Relaxed point defects in Ag2Ga2SeS3 (C2)

Each is one defect in a periodic cell, named by the atoms that it adds and removes. Nearby atoms may have rearranged, and its site needn't be the most stable one. Unless it was free, the lattice is the bulk crystal's, which may come from another functional.

Bi in place of one S atom (Ag12BiGa12S17Se6, charge -1), loosely relaxed in r2SCAN:
48
Lattice="3.2289 -8.6473 5.1321 3.2289 8.6473 5.1321 -5.5389 0 10.3587" pbc="T T T"
S 1.132 4.299 3.542
S 1.249 -1.647 3.593
Ag -0.515 -0.533 4.993
Se 2.989 1.214 5.14
Ag 1.1 3.102 5.77
Ag 1.244 -2.855 5.889
S -0.56 1.379 6.736
Ga 3.753 -5.924 7.044
Ga 3.666 -0.074 7.045
Ga 3.7 5.678 7.04
S 1.853 4.512 7.738
S 1.876 -1.305 7.798
Bi 1.933 -7.58 7.958
Ga -0.027 -5.884 8.398
Ga 0.04 -0.056 8.415
Ga -0.009 5.71 8.35
S 4.26 1.408 8.682
S -1.69 4.233 8.832
S -1.693 -1.493 8.855
Ag 2.43 -3.06 9.635
Ag -3.536 0.015 9.733
Ag 2.517 2.999 9.672
Se 0.589 1.242 10.338
Se 0.334 -4.492 10.385
Se 0.352 6.995 10.361
Ag 4.364 -0.003 10.744
Ag -1.294 2.995 10.981
Ag -1.576 -2.793 11.069
S 2.569 -1.587 11.77
S -3.135 1.428 11.772
S 2.611 4.286 11.852
Ga 0.905 -5.842 12.272
Ga 0.944 -0.071 12.314
Ga 0.912 5.707 12.31
S -0.916 -7.055 12.947
S -0.887 -1.271 12.939
S -0.907 4.507 12.953
Ga -2.758 -5.808 13.514
Ga -2.729 -0.033 13.461
Ga -2.738 5.763 13.497
S 1.335 1.429 13.977
Ag -0.322 -2.908 14.803
Ag -0.588 2.82 14.839
Se -2.299 -4.514 15.47
Se -2.312 7.035 15.474
Ag 1.678 0.159 16.102
S -0.118 -1.462 16.921
S -0.153 4.212 16.905

Bi in place of one S atom (Ag12BiGa12S17Se6, charge +1), loosely relaxed in r2SCAN:
48
Lattice="3.2289 -8.6473 5.1321 3.2289 8.6473 5.1321 -5.5389 0 10.3587" pbc="T T T"
S 1.047 -1.57 3.677
S 1.032 4.268 3.671
Ag -0.767 -0.022 4.524
Se 3.188 1.174 5.13
Se 3.013 -4.436 5.155
Se 3.15 7.049 5.189
Ag 1.256 2.883 5.795
Ag 1.071 -2.76 5.916
S -0.603 1.346 6.682
Ga 3.683 -5.782 7.057
Ga 3.674 -0.093 7.094
Ga 3.699 5.67 7.119
S 1.849 4.457 7.71
S 1.883 -7.035 7.808
S 1.839 -1.286 7.789
Ga -0.038 -0.113 8.342
Ga 0.06 5.729 8.33
Ga 0.001 -5.874 8.377
S -1.693 -1.628 8.83
S 4.282 1.366 8.763
S -1.671 4.289 8.763
Ag -3.827 -0.318 9.041
Ag 2.375 2.816 9.596
Ag 2.432 -2.873 9.681
Se 0.437 -4.505 10.301
Se 0.465 6.975 10.347
Se 0.449 1.115 10.381
Ag -1.03 3.151 10.884
Ag 4.411 0.213 10.998
Ag -1.48 -2.813 11.088
Bi -3.109 1.233 11.305
S 2.702 -1.484 11.79
S 2.596 4.142 11.764
Ga 0.948 -5.816 12.23
Ga 0.929 5.6 12.265
Ga 0.939 -0.175 12.403
S -0.968 -6.915 12.857
S -0.954 4.448 12.98
S -0.791 -1.472 13.081
Ga -2.841 -5.748 13.542
Ga -2.685 -0.239 13.553
Ga -2.817 5.705 13.558
S 1.526 1.327 14.024
Ag -0.362 2.794 14.856
Ag -0.349 -3.118 14.989
Ag 1.762 -0.003 16.231
S -0.147 4.265 16.922
S -0.127 -1.528 16.986

Bi in place of one S atom (Ag12BiGa12S17Se6, atomic moments summing to 0.7 μB), loosely relaxed in r2SCAN:
48
Lattice="3.2289 -8.6473 5.1321 3.2289 8.6473 5.1321 -5.5389 0 10.3587" pbc="T T T"
S 1.055 -1.577 3.679
S 0.988 4.262 3.669
Ag -0.756 -0.016 4.511
Se 3.016 -4.447 5.141
Se 3.194 1.161 5.16
Se 3.149 7.002 5.158
Ag 1.254 2.877 5.785
Ag 1.074 -2.78 5.91
S -0.601 1.342 6.682
Ga 3.616 -5.811 7.069
Ga 3.695 -0.101 7.111
Ga 3.694 5.681 7.109
S 1.857 4.451 7.704
S 1.807 -7.036 7.816
S 1.847 -1.289 7.769
Ga 0.057 5.71 8.323
Ga -0.052 -5.872 8.392
Ga 0.002 -0.084 8.373
S -1.652 -1.61 8.836
S 4.319 1.354 8.769
S -1.671 4.283 8.754
Ag -3.767 -0.308 9.097
Ag 2.445 2.854 9.589
Ag 2.42 -2.848 9.684
Se 0.435 -4.502 10.302
Se 0.471 6.972 10.333
Se 0.525 1.155 10.363
Ag -1.108 3.16 10.901
Ag 4.482 0.165 10.989
Ag -1.485 -2.811 11.091
Bi -3.172 1.295 11.374
S 2.713 -1.484 11.798
S 2.582 4.156 11.782
Ga 0.942 -5.822 12.231
Ga 0.929 5.633 12.276
Ga 0.936 -0.161 12.355
S -0.963 -6.941 12.827
S -0.928 4.478 12.99
S -0.789 -1.451 13.071
Ga -2.811 -5.762 13.527
Ga -2.687 -0.206 13.544
Ga -2.829 5.662 13.566
S 1.488 1.317 14.018
Ag -0.39 2.803 14.845
Ag -0.35 -3.11 14.975
Ag 1.737 -0.042 16.212
S -0.149 4.264 16.924
S -0.134 -1.559 16.994

Bi in place of one S atom (Ag12BiGa12S17Se6, charge +3), loosely relaxed in r2SCAN:
48
Lattice="3.2289 -8.6473 5.1321 3.2289 8.6473 5.1321 -5.5389 0 10.3587" pbc="T T T"
S 1.066 -1.554 3.633
S 1.016 4.255 3.664
Ag -0.725 -0.011 4.561
Se 3.009 -4.388 5.106
Se 3.184 1.185 5.129
Se 3.152 7.037 5.168
Ag 1.088 -2.714 5.848
Ag 1.281 2.904 5.797
S -0.562 1.344 6.72
Ga 3.555 -5.695 7.048
Ga 3.671 -0.1 7.107
Ga 3.698 5.646 7.078
S 1.853 4.453 7.73
S 1.888 -7.063 7.808
S 1.849 -1.326 7.799
Ga 0.004 -5.88 8.382
Ga -0.032 -0.139 8.369
Ga 0.07 5.744 8.352
S 4.256 1.363 8.788
S -1.701 4.324 8.787
S -1.715 -1.623 8.869
Ag -3.801 -0.264 9.107
Ag 2.377 2.821 9.627
Ag 2.463 -2.884 9.714
Se 0.492 -4.538 10.315
Se 0.419 1.141 10.399
Se 0.501 6.988 10.363
Ag -1.073 3.15 10.868
Ag 4.432 0.176 11.004
Ag -1.439 -2.898 11.054
Bi -3.152 1.273 11.372
S 2.709 -1.482 11.789
S 2.615 4.159 11.79
Ga 0.985 -5.827 12.262
Ga 0.922 5.601 12.287
Ga 0.98 -0.138 12.411
S -0.95 -6.906 12.925
S -0.778 -1.462 12.999
S -0.971 4.433 12.968
Ga -2.888 -5.762 13.507
Ga -2.824 5.713 13.522
Ga -2.623 -0.283 13.607
S 1.552 1.31 14.081
Ag -0.361 2.774 14.8
Ag -0.378 -3.039 14.913
Ag 1.846 0.007 16.29
S -0.139 4.248 16.886
S -0.12 -1.508 16.956

Bi in place of one S atom (Ag12BiGa12S17Se6, charge +2, atomic moments summing to 0.8 μB), loosely relaxed in r2SCAN:
48
Lattice="3.2289 -8.6473 5.1321 3.2289 8.6473 5.1321 -5.5389 0 10.3587" pbc="T T T"
S 1.068 -1.572 3.657
S 1.033 4.259 3.673
Ag -0.745 -0.03 4.528
Se 3.027 -4.42 5.118
Se 3.194 1.18 5.126
Se 3.15 7.037 5.176
Ag 1.272 2.883 5.802
Ag 1.1 -2.756 5.874
S -0.588 1.339 6.688
Ga 3.621 -5.732 7.058
Ga 3.67 -0.102 7.092
Ga 3.702 5.652 7.095
S 1.852 4.456 7.714
S 1.892 -7.056 7.8
S 1.84 -1.309 7.786
Ga -0.04 -0.128 8.346
Ga 0.066 5.741 8.326
Ga 0.007 -5.881 8.365
S -1.707 -1.63 8.836
S 4.265 1.362 8.765
S -1.686 4.31 8.757
Ag -3.821 -0.295 9.068
Ag 2.366 2.811 9.604
Ag 2.445 -2.885 9.683
Se 0.466 -4.528 10.293
Se 0.477 6.979 10.345
Se 0.42 1.131 10.38
Ag -1.06 3.166 10.862
Ag 4.421 0.195 10.99
Ag -1.448 -2.855 11.06
Bi -3.128 1.254 11.327
S 2.704 -1.484 11.773
S 2.614 4.148 11.763
Ga 0.964 -5.824 12.234
Ga 0.929 5.595 12.261
Ga 0.958 -0.159 12.393
S -0.959 -6.919 12.878
S -0.783 -1.471 13.033
S -0.956 4.434 12.968
Ga -2.865 -5.765 13.513
Ga -2.812 5.703 13.536
Ga -2.649 -0.259 13.576
S 1.542 1.317 14.035
Ag -0.351 2.788 14.834
Ag -0.355 -3.074 14.943
Ag 1.79 -0.002 16.243
S -0.135 4.258 16.901
S -0.126 -1.525 16.97
